Relaxed surfaces of AlCo3Fe2 (P-3m1)

Miller indices refer to the conventional cell with roughly a = 4.0 Å, c = 4.9 Å. A slab's termination, or an adsorbate's site, needn't be the most stable one. Unless it was free, the lattice is the bulk crystal's, which may come from another functional.

A (10-12) slab (6 Al, 18 Co and 12 Fe atoms, net moment 61.3 μB), relaxed in r2SCAN:
36
Lattice="4.0023 0 0 0 8.5049 0 0 0 24.2541" pbc="T T F"
Al 0 2.863 7.033
Co 2.001 1.426 7.119
Fe 0 5.685 7.136
Co 2.001 7.099 7.131
Fe 0 0.041 7.194
Co 2.001 4.317 7.181
Al 2.001 0.032 9.125
Co 0 1.48 9.149
Fe 2.001 2.849 9.078
Co 0 4.276 9.11
Fe 2.001 5.716 9.125
Co 0 7.095 9.088
Fe 0 0.024 11.105
Co 2.001 1.458 11.122
Fe 0 2.896 11.146
Co 2.001 4.27 11.087
Al 0 5.705 11.127
Co 2.001 7.151 11.161
Fe 2.001 0.064 13.15
Co 0 1.442 13.093
Al 2.001 2.888 13.127
Fe 2.001 5.697 13.108
Co 0 7.134 13.132
Co 0 4.323 13.167
Al 0 0.056 15.13
Fe 0 2.877 15.129
Co 2.001 4.317 15.144
Co 2.001 7.113 15.105
Co 2.001 1.498 15.166
Fe 0 5.744 15.176
Fe 2.001 0.047 17.06
Co 0 1.494 17.123
Fe 2.001 2.907 17.118
Co 0 4.276 17.073
Co 0 7.167 17.135
Al 2.001 5.73 17.221

A (0001) slab (3 Al, 9 Co and 6 Fe atoms, net moment 30.3 μB), relaxed in r2SCAN with the first 6 atoms held:
18
Lattice="4.0023 0 0 -2.0012 3.4661 0 0 0 28.055" pbc="T T F"
Co 2.001 1.155 11.997
Fe 0 2.311 12.741
Co 0 0 13.594
Fe 2.001 1.155 14.447
Co 0 2.311 15.191
Al 0 0 16.058
Co 2.001 1.155 7.164
Fe 0 2.311 7.896
Co 0 0 8.586
Fe 2.001 1.155 9.503
Co 0 2.311 10.265
Al 0 0 11.132
Co 2.001 1.155 16.916
Fe 0 2.311 17.662
Co 0 0 18.485
Fe 2.001 1.155 19.478
Co 0 2.311 20.009
Al 0 0 20.875

A (10-13) slab (14 Al, 42 Co and 28 Fe atoms, net moment 143.7 μB), relaxed in r2SCAN:
84
Lattice="4.0023 0 0 0 23.0133 0 0 0 24.5294" pbc="T T F"
Al 0 23.006 7.171
Co 2.001 1.466 7.432
Co 0 12.963 7.443
Fe 0 2.788 7.622
Fe 2.001 14.367 7.637
Co 2.001 4.173 7.848
Co 0 15.719 7.843
Fe 0 5.579 8.157
Fe 2.001 17.15 8.156
Co 2.001 6.955 8.312
Co 0 18.507 8.346
Al 0 8.392 8.479
Al 2.001 19.952 8.467
Co 2.001 9.81 8.863
Co 0 21.285 8.902
Fe 2.001 22.611 8.938
Fe 0 11.148 9.064
Co 2.001 12.54 9.203
Co 0 1.062 9.331
Fe 0 13.97 9.546
Fe 2.001 2.46 9.593
Co 0 3.833 9.782
Co 2.001 15.356 9.765
Al 2.001 5.238 10.061
Al 0 16.761 10.058
Co 0 6.66 10.322
Co 2.001 18.178 10.326
Fe 2.001 8.026 10.475
Fe 0 19.532 10.516
Co 0 9.418 10.762
Co 2.001 20.929 10.782
Fe 2.001 10.841 11.029
Fe 0 22.34 11.053
Co 2.001 0.686 11.239
Co 0 12.205 11.22
Al 0 2.103 11.546
Al 2.001 13.611 11.515
Co 2.001 3.52 11.833
Co 0 15.028 11.795
Fe 0 4.888 12.009
Fe 2.001 16.394 12.002
Co 2.001 6.297 12.265
Co 0 17.804 12.265
Fe 0 7.706 12.521
Fe 2.001 19.213 12.527
Co 2.001 9.074 12.696
Co 0 20.58 12.734
Al 0 10.491 12.983
Al 2.001 21.996 13.014
Co 0 0.389 13.309
Co 2.001 11.908 13.291
Fe 2.001 1.753 13.501
Fe 0 13.268 13.476
Co 2.001 14.678 13.748
Co 0 3.176 13.767
Fe 0 16.075 14.013
Fe 2.001 4.568 14.054
Co 0 5.934 14.207
Co 2.001 17.429 14.203
Al 2.001 7.356 14.468
Al 0 18.847 14.471
Co 0 8.761 14.747
Co 2.001 20.252 14.764
Fe 2.001 10.134 14.936
Fe 0 21.637 14.984
Co 0 11.532 15.199
Co 2.001 0.054 15.326
Fe 0 1.446 15.466
Fe 2.001 12.996 15.591
Co 0 14.322 15.627
Co 2.001 2.784 15.667
Al 0 4.202 16.05
Al 2.001 15.656 16.062
Co 2.001 5.639 16.218
Co 0 17.1 16.184
Fe 0 7.015 16.372
Fe 2.001 18.457 16.374
Co 2.001 8.421 16.681
Co 0 19.888 16.686
Fe 0 9.806 16.907
Fe 2.001 21.241 16.892
Co 2.001 11.128 17.098
Co 0 22.644 17.087
Al 0 12.601 17.358
